Relaxed crystal structures

HgInPSe (R3m), relaxed in r2SCAN:
{"group": "R3m", "cell": {"a": 4.236, "c": 21.129}, "sites": [["Hg", "3a", 0, 0, 0], ["In", "3a", 0, 0, 0.4867], ["P", "3a", 0, 0, 0.1171], ["Se", "3a", 0, 0, 0.6111]]}

HgInPSe (Pmn21), relaxed in r2SCAN:
{"group": "Pmn2_1", "cell": {"a": 4.217, "b": 8.573, "c": 6.046}, "sites": [["In", "2a", 0, 0.1222, 0], ["P", "2a", 0, 0.888, 0.7372], ["Hg", "2a", 0, 0.668, 0.9994], ["Se", "2a", 0, 0.3823, 0.7705]]}

CdInPSe (Pmn21), relaxed in r2SCAN:
{"group": "Pmn2_1", "cell": {"a": 4.218, "b": 8.539, "c": 6.033}, "sites": [["In", "2a", 0, 0.1105, 0], ["P", "2a", 0, 0.8783, 0.7363], ["Cd", "2a", 0, 0.6411, 0.9876], ["Se", "2a", 0, 0.372, 0.7591]]}
